Relaxed point defects in CdSc2O4 (Pnma)

Each is one defect in a periodic cell, named by the atoms that it adds and removes. Nearby atoms may have rearranged, and its site needn't be the most stable one. Unless it was free, the lattice is the bulk crystal's, which may come from another functional.

Mg in place of one Sc atom (Cd16MgO64Sc31, charge +1), loosely relaxed in r2SCAN:
112
Lattice="-9.46 -6.259 0 9.46 -6.259 0 0 -6.259 11.0395" pbc="T T T"
O 1.134 -10.149 0.258
O 1.146 -7.068 0.28
O -8.308 -7.022 0.263
O 1.173 -3.914 0.271
O 3.951 -10.178 0.828
O -5.512 -7.042 0.828
O 3.949 -3.902 0.839
O 3.938 -7.048 0.851
Sc -0.819 -10.189 1.165
Sc -0.798 -7.066 1.197
Sc 8.651 -7.048 1.168
Sc -0.779 -3.926 1.186
Sc -4.106 -8.612 1.265
Sc 5.359 -8.611 1.302
Sc -4.102 -5.483 1.303
Sc 5.37 -5.478 1.289
Cd 2.333 -11.725 1.603
Cd 2.328 -8.628 1.645
Cd -7.151 -8.596 1.661
Cd 2.326 -5.474 1.669
O -2.814 -10.175 1.858
O 6.662 -7.059 1.881
O -2.793 -7.034 1.872
O -2.78 -3.922 1.89
O -0.366 -11.735 2.374
O -0.232 -5.501 2.37
O -0.241 -2.358 2.351
O -0.418 -8.673 2.516
O -4.908 -8.594 3.177
O 4.512 -8.618 3.18
O -4.944 -5.48 3.188
O 4.492 -5.488 3.151
O 1.947 -10.186 3.507
O -7.484 -7.104 3.529
O 1.934 -7.09 3.644
O 1.969 -3.949 3.623
Cd -2.338 -11.796 3.84
Cd -2.484 -8.51 3.798
Cd 7.036 -8.625 3.868
Cd -2.44 -5.449 3.891
Mg 0.729 -11.876 3.963
Sc -8.823 -8.608 4.217
Sc 0.631 -5.493 4.231
Sc -5.495 -10.177 4.326
Sc 3.888 -10.177 4.339
Sc 0.703 -8.645 4.26
Sc -5.556 -7.046 4.349
Sc 3.952 -7.038 4.352
O -0.778 -13.371 4.666
O -0.785 -7.074 4.709
O -0.776 -3.934 4.686
O -0.452 -10.591 5.009
O -3.399 -10.15 5.23
O 5.849 -10.173 5.276
O -3.595 -7.006 5.281
O 5.904 -7.035 5.271
O -5.848 -11.717 5.798
O -5.865 -8.641 5.791
O 3.536 -8.596 5.805
O 3.443 -11.75 5.853
O 0.505 -11.391 5.932
O 0.78 -14.828 6.308
O 0.72 -8.577 6.346
O 0.774 -5.46 6.33
Sc -0.687 -13.296 6.725
Sc -3.909 -11.729 6.711
Sc 5.498 -11.724 6.726
Sc -3.937 -8.587 6.706
Sc 5.511 -8.6 6.706
Sc 8.825 -10.14 6.783
Sc -0.639 -6.982 6.795
Sc -0.738 -10.04 7.018
Cd 2.476 -13.382 7.248
Cd -7.044 -10.191 7.157
Cd 2.408 -10.125 7.204
Cd 2.403 -7.025 7.19
O -1.926 -14.816 7.4
O 7.506 -11.685 7.421
O -1.922 -11.715 7.511
O -1.972 -8.51 7.514
O -4.459 -13.282 7.91
O 4.941 -13.304 7.907
O -4.464 -10.161 7.902
O 4.983 -10.153 7.921
O 0.427 -13.227 8.498
O 0.27 -16.411 8.628
O 0.395 -10.184 8.627
O 0.283 -7.04 8.645
O -6.672 -11.728 9.132
O 2.799 -8.592 9.142
O 2.793 -14.869 9.16
O 2.815 -11.729 9.181
Cd -2.345 -13.293 9.387
Cd 7.124 -10.173 9.378
Cd -2.327 -7.041 9.397
Cd -2.399 -10.188 9.519
Sc 0.785 -14.848 9.823
Sc -5.369 -13.296 9.764
Sc 4.097 -13.296 9.8
Sc -8.677 -11.722 9.842
Sc -5.387 -10.165 9.761
Sc 4.088 -10.168 9.78
Sc 0.829 -11.743 9.884
Sc 0.817 -8.584 9.88
O -3.958 -14.859 10.22
O -3.973 -11.734 10.242
O 5.493 -11.74 10.231
O -3.969 -8.602 10.244
O -1.151 -14.841 10.732
O -1.136 -11.761 10.748
O 8.289 -11.738 10.733
O -1.148 -8.635 10.739

Mg in place of one Sc atom (Cd16MgO64Sc31, atomic moments summing to 0.9 μB), loosely relaxed in r2SCAN:
112
Lattice="-9.46 -6.259 0 9.46 -6.259 0 0 -6.259 11.0395" pbc="T T T"
O 1.159 -10.165 0.234
O -8.299 -7.044 0.228
O 1.162 -7.048 0.241
O 1.166 -3.911 0.238
O 3.94 -10.173 0.864
O -5.524 -7.039 0.865
O 3.943 -7.048 0.858
O 3.94 -3.908 0.858
Sc -0.789 -10.187 1.162
Sc -0.801 -7.042 1.155
Sc 8.672 -7.029 1.163
Sc -0.798 -3.912 1.155
Sc -4.101 -8.604 1.303
Sc 5.364 -8.61 1.302
Sc -4.119 -5.477 1.308
Sc 5.361 -5.476 1.308
Cd 2.243 -11.737 1.713
Cd -7.164 -8.597 1.656
Cd 2.301 -8.619 1.651
Cd 2.301 -5.477 1.659
O -2.78 -10.171 1.899
O -2.783 -7.04 1.889
O 6.681 -7.041 1.897
O -2.779 -3.916 1.888
O -0.21 -11.736 2.335
O -0.246 -8.61 2.348
O -0.214 -5.478 2.331
O -0.222 -2.347 2.336
O -4.926 -8.605 3.195
O 4.548 -8.607 3.2
O -4.914 -5.476 3.211
O 4.494 -5.477 3.175
O 1.961 -10.166 3.598
O -7.5 -7.041 3.605
O 1.949 -7.049 3.62
O 1.949 -3.907 3.624
Cd -2.364 -11.742 3.862
Cd -2.428 -8.609 3.882
Cd 7.023 -8.608 3.884
Cd -2.444 -5.478 3.872
Mg 0.626 -11.739 4.161
Sc -8.821 -8.565 4.208
Sc 0.642 -8.647 4.211
Sc 0.626 -5.474 4.212
Sc -5.527 -10.174 4.357
Sc 3.912 -10.168 4.357
Sc -5.548 -7.043 4.358
Sc 3.935 -7.039 4.359
O -0.799 -13.301 4.679
O -0.791 -10.181 4.685
O -0.789 -7.046 4.666
O -0.792 -3.908 4.663
O -3.566 -10.173 5.282
O 5.885 -10.171 5.297
O -3.574 -7.041 5.293
O 5.892 -7.037 5.286
O -5.886 -11.734 5.825
O -5.894 -8.606 5.832
O 3.563 -8.604 5.831
O 3.557 -11.734 5.852
O 0.721 -11.731 6.237
O 0.754 -14.856 6.299
O 0.754 -8.613 6.302
O 0.761 -5.476 6.297
Sc -3.933 -11.738 6.731
Sc 5.533 -11.735 6.733
Sc -3.939 -8.601 6.73
Sc 5.519 -8.607 6.731
Sc -0.659 -13.311 6.773
Sc -0.656 -10.157 6.783
Sc 8.818 -10.17 6.77
Sc -0.644 -7.039 6.772
Cd 2.38 -13.3 7.176
Cd -7.069 -10.166 7.189
Cd 2.385 -10.162 7.182
Cd 2.39 -7.038 7.189
O -1.933 -14.866 7.43
O -1.928 -11.736 7.432
O 7.535 -11.733 7.424
O -1.932 -8.602 7.429
O -4.441 -13.299 7.949
O -4.44 -10.172 7.944
O 5.037 -13.299 7.955
O 5.034 -10.171 7.955
O 0.308 -16.427 8.603
O 0.336 -13.286 8.587
O 0.327 -10.185 8.595
O 0.306 -7.043 8.606
O 2.804 -14.866 9.14
O -6.662 -11.735 9.132
O 2.803 -11.737 9.13
O 2.801 -8.607 9.136
Cd -2.352 -13.3 9.382
Cd -2.348 -10.172 9.383
Cd 7.119 -10.172 9.38
Cd -2.34 -7.042 9.38
Sc 0.799 -14.87 9.833
Sc -5.382 -13.298 9.795
Sc 4.089 -13.302 9.787
Sc -8.661 -11.734 9.835
Sc -5.379 -10.174 9.792
Sc 4.086 -10.172 9.79
Sc 0.798 -8.602 9.836
Sc 0.807 -11.735 9.851
O -3.979 -14.861 10.256
O -3.978 -11.736 10.257
O 5.483 -11.734 10.262
O -3.975 -8.611 10.255
O -1.159 -14.857 10.72
O -1.154 -11.737 10.717
O 8.296 -11.736 10.722
O -1.158 -8.614 10.722

Mg in place of one Sc atom (Cd32MgO128Sc63, charge -1), relaxed in r2SCAN:
224
Lattice="-9.46 0 11.0395 -9.46 0 -11.0395 -9.46 -12.518 0" pbc="T T T"
O -14.961 -7.044 -10.218
Sc -13.556 -5.477 -9.759
Sc -10.246 -0.766 -9.841
Cd -16.606 -8.621 -9.369
O -12.251 -3.914 -9.138
O -19.16 -11.736 -8.657
O -9.708 -2.352 -8.671
O -14.425 -8.608 -7.889
O -14.447 -5.479 -7.899
O -16.967 -10.178 -7.429
O -16.977 -7.051 -7.424
O -7.507 -0.776 -7.43
Cd -21.251 -11.736 -7.164
Cd -11.868 -5.471 -7.179
Cd -11.865 -2.338 -7.17
Mg -18.308 -11.736 -6.807
Sc -18.284 -8.672 -6.808
Sc -8.824 -2.281 -6.808
Sc -15.006 -10.176 -6.697
Sc -14.99 -7.047 -6.699
Sc -14.99 -3.914 -6.7
O -19.717 -10.153 -6.343
O -10.232 -3.911 -6.342
O -10.258 -0.801 -6.343
O -13.019 -10.166 -5.785
O -13.028 -7.037 -5.791
O -13.033 -3.909 -5.796
O -13.05 -0.778 -5.796
O -15.325 -11.736 -5.231
O -15.347 -8.608 -5.236
O -15.352 -5.479 -5.242
O -15.357 -2.351 -5.245
O -18.145 -11.736 -4.731
O -18.148 -8.608 -4.705
O -18.15 -5.482 -4.705
O -8.69 -5.472 -4.705
O -8.688 -2.346 -4.705
Sc -22.859 -11.736 -4.348
Sc -13.386 -11.736 -4.339
Sc -19.542 -10.193 -4.272
Sc -13.392 -8.61 -4.339
Sc -13.394 -5.476 -4.341
Sc -13.395 -2.343 -4.341
Sc -10.082 -0.761 -4.272
Sc -19.556 -7.054 -4.249
Sc -10.095 -7.035 -4.245
Sc -10.097 -3.899 -4.25
Cd -16.529 -10.192 -3.886
Cd -16.513 -7.053 -3.863
Cd -16.513 -3.915 -3.861
Cd -7.053 -3.901 -3.863
Cd -7.069 -0.762 -3.886
O -20.866 -11.736 -3.624
O -20.861 -8.611 -3.62
O -11.396 -8.601 -3.617
O -11.399 -5.471 -3.62
O -11.401 -2.341 -3.62
O -23.398 -10.172 -3.138
O -13.914 -10.171 -3.129
O -13.926 -7.041 -3.136
O -13.932 -3.911 -3.138
O -13.938 -0.782 -3.138
O -4.454 -0.782 -3.129
O -18.664 -10.172 -2.385
O -18.66 -7.043 -2.386
O -9.197 -7.04 -2.388
O -18.657 -3.913 -2.388
O -9.2 -3.91 -2.386
O -9.204 -0.781 -2.385
O -25.588 -11.735 -1.911
O -16.127 -11.735 -1.903
O -16.128 -8.606 -1.905
O -16.128 -5.477 -1.905
O -6.668 -5.475 -1.906
O -16.13 -2.348 -1.906
O -6.668 -2.347 -1.906
Cd -21.236 -10.172 -1.677
Cd -21.239 -7.045 -1.667
Cd -11.78 -7.042 -1.663
Cd -11.779 -3.909 -1.667
Cd -11.776 -0.781 -1.677
Cd -11.777 -10.172 -1.65
Cd -2.317 -0.781 -1.65
Sc -24.289 -10.172 -1.273
Sc -14.825 -10.172 -1.283
Sc -14.825 -7.042 -1.279
Sc -14.827 -3.908 -1.279
Sc -5.365 -3.911 -1.28
Sc -14.829 -0.781 -1.273
Sc -5.365 -0.781 -1.283
Sc -18.126 -11.736 -1.189
Sc -18.124 -8.611 -1.188
Sc -8.666 -8.608 -1.179
Sc -18.124 -5.477 -1.184
Sc -8.664 -5.476 -1.184
Sc -18.126 -2.346 -1.179
Sc -8.664 -2.343 -1.189
O -22.884 -11.736 -0.82
O -13.421 -11.736 -0.811
O -22.881 -8.608 -0.819
O -13.422 -8.604 -0.816
O -13.422 -5.474 -0.818
O -13.421 -2.346 -0.819
O -3.962 -2.35 -0.816
O -20.081 -11.736 -0.283
O -10.618 -11.736 -0.28
O -20.081 -8.606 -0.281
O -10.622 -8.603 -0.284
O -20.081 -5.48 -0.283
O -10.621 -5.473 -0.283
O -20.082 -2.351 -0.284
O -10.621 -2.347 -0.281
O -17.761 -10.172 0.273
O -8.298 -10.167 0.266
O -17.76 -7.043 0.271
O -8.298 -7.038 0.269
O -17.758 -3.915 0.27
O -8.3 -3.91 0.271
O -17.758 -0.785 0.266
O -8.301 -0.782 0.273
O -24.423 -10.171 0.825
O -14.962 -10.168 0.817
O -14.963 -7.037 0.819
O -14.961 -3.909 0.821
O -5.503 -3.916 0.819
O -14.963 -0.783 0.825
O -5.502 -0.785 0.817
Sc -19.722 -10.172 1.174
Sc -10.246 -10.187 1.199
Sc -19.717 -7.04 1.176
Sc -10.256 -7.046 1.174
Sc -19.716 -3.907 1.174
Sc -10.257 -3.914 1.176
Sc -10.262 -0.781 1.174
Sc -23.038 -11.736 1.282
Sc -13.552 -11.736 1.291
Sc -23.017 -8.612 1.281
Sc -13.554 -8.607 1.281
Sc -13.556 -5.476 1.281
Sc -13.557 -2.342 1.281
Sc -4.094 -2.347 1.281
Cd -16.601 -11.736 1.655
Cd -16.602 -8.604 1.656
Cd -16.605 -5.468 1.661
Cd -7.145 -5.484 1.661
Cd -16.606 -2.332 1.671
Cd -7.142 -2.348 1.656
Cd -26.129 -11.735 1.75
O -21.71 -10.173 1.895
O -12.253 -10.168 1.899
O -21.71 -7.041 1.899
O -12.251 -7.041 1.901
O -12.25 -3.913 1.899
O -12.25 -0.781 1.895
O -2.793 -0.786 1.899
O -19.182 -11.736 2.376
O -19.182 -8.607 2.376
O -9.707 -8.602 2.368
O -19.177 -5.475 2.374
O -9.717 -5.478 2.374
O -9.722 -2.346 2.376
O -14.478 -11.736 3.128
O -14.455 -8.604 3.137
O -14.448 -5.474 3.141
O -4.995 -2.349 3.137
O -23.873 -11.735 3.16
O -14.425 -2.345 3.151
O -16.988 -10.168 3.613
O -16.982 -7.037 3.613
O -16.977 -3.903 3.615
O -7.522 -3.917 3.613
O -7.528 -0.786 3.613
Cd -21.347 -11.736 3.858
Cd -21.339 -8.607 3.861
Cd -11.865 -8.615 3.87
Cd -11.868 -5.482 3.86
Cd -11.879 -2.346 3.861
Sc -18.291 -11.736 4.235
Sc -18.29 -8.598 4.235
Sc -18.286 -5.453 4.236
Sc -8.825 -5.501 4.236
Sc -8.83 -2.356 4.235
Sc -14.989 -10.173 4.337
Sc -14.99 -7.04 4.339
Sc -14.99 -3.906 4.34
Sc -15.006 -0.777 4.342
Sc -5.529 -0.781 4.337
O -19.692 -10.169 4.697
O -19.693 -7.037 4.697
O -10.231 -7.042 4.697
O -10.233 -3.916 4.697
O -10.231 -0.784 4.697
O -13.05 -10.175 5.244
O -13.033 -7.044 5.243
O -13.028 -3.916 5.248
O -13.019 -0.787 5.255
O -15.363 -11.736 5.793
O -15.357 -8.603 5.795
O -15.352 -5.474 5.797
O -15.347 -2.346 5.804
O -18.155 -11.736 6.332
O -18.154 -8.604 6.333
O -8.694 -2.349 6.333
Sc -13.395 -8.611 6.699
Sc -13.394 -5.477 6.699
Sc -13.392 -2.343 6.701
Sc -19.558 -10.17 6.798
Sc -10.095 -3.918 6.794
Sc -10.098 -0.783 6.798
Cd -16.512 -10.17 7.18
Cd -16.513 -7.038 7.178
Cd -7.052 -0.784 7.18
O -20.852 -11.735 7.427
O -11.399 -5.481 7.42
O -11.396 -2.352 7.423
O -13.932 -7.043 7.901
O -13.926 -3.913 7.904
O -18.653 -10.172 8.651
O -9.193 -0.781 8.652
O -16.13 -8.605 9.134
Cd -11.78 -3.911 9.377
Sc -14.827 -7.045 9.761
Sc -18.116 -11.736 9.867
O -13.422 -5.479 10.221

One O vacancy (Cd16O63Sc32, charge +2), loosely relaxed in r2SCAN:
111
Lattice="-9.46 -6.259 0 9.46 -6.259 0 0 -6.259 11.0395" pbc="T T T"
O 1.141 -10.159 0.225
O -8.318 -7.058 0.225
O 1.147 -7.058 0.224
O 1.147 -3.901 0.223
O 3.943 -10.168 0.837
O -5.518 -7.048 0.836
O 3.942 -7.042 0.88
O 3.941 -3.914 0.879
Sc -0.82 -10.154 1.119
Sc 8.641 -7.061 1.119
Sc -0.79 -7.047 1.166
Sc -0.79 -3.913 1.166
Sc -4.108 -8.607 1.296
Sc 5.352 -8.609 1.297
Sc -4.1 -5.478 1.312
Sc 5.383 -5.477 1.319
Cd 2.344 -11.738 1.52
Cd -7.162 -8.611 1.637
Cd 2.298 -8.608 1.636
Cd 2.306 -5.48 1.636
O -2.779 -10.165 1.901
O -2.784 -7.034 1.881
O 6.681 -7.049 1.901
O -2.783 -3.924 1.882
O -0.263 -11.736 2.317
O -0.196 -5.479 2.322
O -0.319 -8.629 2.397
O -0.32 -2.328 2.396
O -4.921 -8.594 3.193
O 4.54 -8.617 3.195
O -4.956 -5.477 3.2
O 4.547 -5.476 3.193
O 1.962 -10.129 3.509
O -7.499 -7.082 3.507
O 1.954 -7.038 3.629
O 1.952 -3.915 3.628
Cd -2.45 -8.566 3.828
Cd 7.011 -8.641 3.826
Cd -2.366 -11.733 3.912
Cd -2.47 -5.475 3.898
Sc 0.702 -11.736 4.008
Sc -8.819 -8.602 4.236
Sc 0.641 -8.607 4.238
Sc 0.622 -5.477 4.194
Sc -5.508 -10.175 4.345
Sc 3.901 -10.161 4.346
Sc -5.561 -7.051 4.346
Sc 3.952 -7.035 4.345
O -0.82 -7.053 4.667
O -0.819 -3.899 4.665
O -0.569 -13.154 4.822
O -0.568 -10.316 4.824
O 5.819 -10.21 5.299
O -3.475 -10.141 5.27
O 5.986 -7.07 5.272
O -3.642 -7.002 5.299
O -5.836 -11.735 5.825
O 3.255 -11.735 5.828
O -5.9 -8.64 5.811
O 3.562 -8.572 5.81
O 0.739 -14.909 6.316
O 0.743 -8.564 6.318
O 0.745 -5.479 6.293
Sc -3.895 -11.734 6.721
Sc 5.489 -11.736 6.75
Sc -3.965 -8.596 6.712
Sc 5.495 -8.618 6.712
Sc -0.757 -13.431 6.838
Sc 8.814 -10.21 6.769
Sc -0.763 -10.03 6.842
Sc -0.647 -7.008 6.772
Cd -7.075 -10.204 7.165
Cd 2.387 -7.012 7.165
Cd 2.469 -13.402 7.263
Cd 2.471 -10.071 7.263
O -1.849 -11.735 7.411
O 7.477 -11.737 7.422
O -1.958 -14.919 7.453
O -1.964 -8.549 7.457
O -4.386 -13.292 7.944
O 4.923 -13.305 7.922
O -4.388 -10.178 7.945
O 4.925 -10.166 7.922
O 0.446 -13.246 8.465
O 0.448 -10.231 8.466
O 0.27 -16.433 8.613
O 0.272 -7.042 8.614
O 2.802 -14.882 9.15
O -6.669 -11.736 9.113
O 2.802 -8.59 9.149
O 2.82 -11.735 9.226
Cd -2.401 -13.289 9.45
Cd -2.401 -10.18 9.45
Cd 7.11 -10.175 9.375
Cd -2.35 -7.036 9.376
Sc 0.8 -14.865 9.811
Sc -5.379 -13.305 9.769
Sc 4.085 -13.294 9.824
Sc -8.683 -11.738 9.818
Sc 0.82 -11.74 9.839
Sc -5.38 -10.168 9.77
Sc 4.086 -10.178 9.823
Sc 0.8 -8.611 9.811
O -3.969 -14.876 10.251
O -3.986 -11.736 10.263
O 5.494 -11.736 10.252
O -3.97 -8.596 10.253
O -1.151 -14.843 10.706
O -1.147 -11.738 10.7
O 8.286 -11.737 10.727
O -1.15 -8.632 10.708

One O vacancy (Cd16O63Sc32, charge +1, atomic moments summing to 0.5 μB), relaxed in r2SCAN:
111
Lattice="-9.46 -6.259 0 9.46 -6.259 0 0 -6.259 11.0395" pbc="T T T"
O 1.151 -10.167 0.241
O -8.309 -7.051 0.241
O 1.148 -7.058 0.245
O 1.148 -3.901 0.245
O 3.95 -10.168 0.834
O -5.51 -7.046 0.834
O 3.943 -7.043 0.858
O 3.943 -3.911 0.858
Sc -0.811 -10.162 1.14
Sc 8.65 -7.056 1.14
Sc -0.792 -7.049 1.177
Sc -0.791 -3.911 1.178
Sc -4.098 -8.609 1.29
Sc 5.363 -8.604 1.291
Sc -4.081 -5.477 1.293
Sc 5.37 -5.477 1.302
Cd 2.34 -11.737 1.567
Cd -7.157 -8.608 1.643
Cd 2.303 -8.61 1.643
Cd 2.306 -5.479 1.636
O -2.78 -10.174 1.898
O -2.78 -7.04 1.888
O 6.681 -7.041 1.898
O -2.78 -3.916 1.888
O -0.24 -11.738 2.335
O -0.199 -5.479 2.34
O -0.287 -8.627 2.393
O -0.287 -2.331 2.393
O -4.919 -8.609 3.178
O 4.541 -8.601 3.178
O -4.933 -5.475 3.17
O 4.534 -5.475 3.183
O 1.965 -10.153 3.557
O -7.495 -7.061 3.557
O 1.954 -7.044 3.625
O 1.955 -3.91 3.624
Cd -2.429 -8.589 3.848
Cd 7.032 -8.617 3.848
Cd -2.401 -11.734 3.892
Cd -2.444 -5.474 3.884
Sc 0.668 -11.737 4.083
Sc -8.813 -8.605 4.238
Sc 0.646 -8.61 4.238
Sc 0.634 -5.478 4.211
Sc -5.512 -10.172 4.35
Sc 3.937 -10.164 4.335
Sc -5.523 -7.045 4.334
Sc 3.948 -7.036 4.35
O -0.792 -7.049 4.673
O -0.792 -3.906 4.672
O -0.656 -13.208 4.766
O -0.655 -10.267 4.767
O -3.515 -10.153 5.27
O 5.873 -10.178 5.279
O 5.944 -7.056 5.27
O -3.588 -7.032 5.279
O -5.858 -11.734 5.824
O 3.504 -11.734 5.778
O -5.9 -8.621 5.805
O 3.56 -8.588 5.806
O 0.742 -14.89 6.325
O 0.742 -8.583 6.326
O 0.754 -5.477 6.308
Sc -3.908 -11.735 6.717
Sc 5.499 -11.735 6.717
Sc -3.966 -8.595 6.714
Sc 5.494 -8.616 6.714
Sc -0.733 -13.404 6.825
Sc 8.811 -10.198 6.778
Sc -0.734 -10.069 6.824
Sc -0.649 -7.015 6.78
Cd 2.381 -13.292 7.181
Cd -7.069 -10.174 7.175
Cd 2.381 -10.177 7.182
Cd 2.39 -7.038 7.175
O -1.956 -14.903 7.44
O -1.873 -11.737 7.389
O 7.5 -11.736 7.425
O -1.956 -8.569 7.44
O -4.403 -13.294 7.94
O 4.951 -13.294 7.915
O -4.403 -10.176 7.94
O 4.951 -10.176 7.915
O 0.264 -16.434 8.625
O 0.313 -13.278 8.575
O 0.314 -10.198 8.574
O 0.265 -7.042 8.626
O 2.79 -14.875 9.127
O -6.669 -11.736 9.122
O 2.79 -8.596 9.126
O 2.791 -11.736 9.221
Cd -2.367 -13.298 9.426
Cd -2.367 -10.176 9.427
Cd 7.111 -10.178 9.377
Cd -2.349 -7.036 9.378
Sc 0.797 -14.869 9.826
Sc -5.377 -13.303 9.765
Sc 4.075 -13.297 9.786
Sc -8.676 -11.739 9.828
Sc -5.377 -10.169 9.765
Sc 4.075 -10.174 9.786
Sc 0.797 -8.609 9.826
Sc 0.794 -11.738 9.853
O -3.973 -14.873 10.24
O -3.976 -11.736 10.245
O 5.487 -11.735 10.241
O -3.973 -8.598 10.24
O -1.159 -14.859 10.735
O -1.165 -11.738 10.743
O 8.292 -11.738 10.74
O -1.159 -8.617 10.735

One Sc vacancy (Cd16O64Sc31, charge -3), relaxed in r2SCAN:
111
Lattice="-9.46 -6.259 0 9.46 -6.259 0 0 -6.259 11.0395" pbc="T T T"
O 1.131 -10.174 0.265
O -8.329 -7.038 0.266
O 1.157 -7.04 0.271
O 1.158 -3.917 0.27
O 3.98 -10.135 0.81
O -5.478 -7.079 0.81
O 3.939 -7.068 0.824
O 3.939 -3.889 0.824
Sc -0.836 -10.169 1.145
Sc 8.625 -7.043 1.146
Sc -0.81 -7.042 1.168
Sc -0.809 -3.916 1.167
Sc -4.076 -8.601 1.262
Sc 5.383 -8.615 1.26
Sc -4.198 -5.476 1.286
Sc 5.366 -5.479 1.324
Cd -7.133 -8.595 1.606
Cd 2.326 -8.618 1.607
Cd 2.305 -5.478 1.693
O -2.807 -10.177 1.808
O 6.653 -7.039 1.805
O -2.793 -7.015 1.86
O -2.792 -3.939 1.86
Cd 1.895 -11.735 2.14
O -0.362 -11.735 2.317
O -0.303 -8.612 2.358
O -0.248 -5.479 2.361
O -0.303 -2.344 2.356
O 4.384 -5.478 3.113
O -4.799 -8.625 3.2
O 4.663 -8.588 3.2
O -4.929 -5.476 3.186
O 2.093 -9.936 3.465
O -7.367 -7.277 3.461
O 1.943 -7.03 3.635
O 1.942 -3.925 3.636
Cd -2.397 -5.475 3.841
Cd -2.473 -8.597 3.862
Cd 6.989 -8.612 3.863
Cd -1.909 -11.737 3.969
Sc 0.623 -8.688 4.206
Sc -8.839 -8.522 4.204
Sc 0.649 -5.478 4.248
Sc -5.518 -10.174 4.337
Sc 3.943 -10.157 4.333
Sc -5.519 -7.054 4.331
Sc 3.942 -7.038 4.339
O -0.759 -7.015 4.695
O -0.756 -3.94 4.693
O -0.914 -13.521 4.767
O -0.915 -9.949 4.773
O -3.614 -10.191 5.29
O 5.916 -10.176 5.277
O -3.546 -7.036 5.278
O 5.844 -7.023 5.292
O -5.905 -11.736 5.805
O 3.599 -11.736 5.776
O -5.877 -8.595 5.807
O 3.583 -8.619 5.81
O 0.808 -14.868 6.334
O 0.805 -8.604 6.337
O 0.779 -5.477 6.344
O 0.776 -11.735 6.51
Sc -3.929 -11.737 6.672
Sc 5.54 -11.736 6.689
Sc -3.92 -8.62 6.703
Sc 5.542 -8.595 6.705
Sc -0.575 -13.271 6.767
Sc -0.575 -10.202 6.775
Sc 8.835 -10.158 6.773
Sc -0.626 -7.053 6.775
Cd 2.415 -13.279 7.133
Cd 2.416 -10.196 7.134
Cd -7.047 -10.166 7.179
Cd 2.412 -7.05 7.18
O -1.939 -11.737 7.398
O 7.533 -11.735 7.418
O -1.934 -14.883 7.452
O -1.935 -8.588 7.451
O -4.465 -13.304 7.921
O 4.978 -13.293 7.903
O -4.466 -10.168 7.919
O 4.978 -10.18 7.905
O 0.305 -16.438 8.632
O 0.306 -7.035 8.633
O 0.194 -13.327 8.704
O 0.196 -10.146 8.708
O 2.785 -14.86 9.147
O -6.654 -11.736 9.132
O 2.777 -11.737 9.142
O 2.786 -8.612 9.149
Cd -2.309 -13.299 9.349
Cd -2.308 -10.175 9.348
Cd 7.128 -10.173 9.352
Cd -2.331 -7.042 9.352
Sc -5.364 -13.302 9.77
Sc 4.086 -13.298 9.766
Sc 0.781 -11.738 9.842
Sc -5.364 -10.171 9.769
Sc 4.086 -10.176 9.766
Sc 0.786 -14.877 9.857
Sc -8.632 -11.736 9.883
Sc 0.787 -8.595 9.859
O -3.956 -14.881 10.198
O -3.967 -11.735 10.22
O 5.468 -11.737 10.239
O -3.955 -8.592 10.197
O -1.179 -14.86 10.741
O -1.163 -11.738 10.75
O 8.286 -11.736 10.679
O -1.178 -8.613 10.742
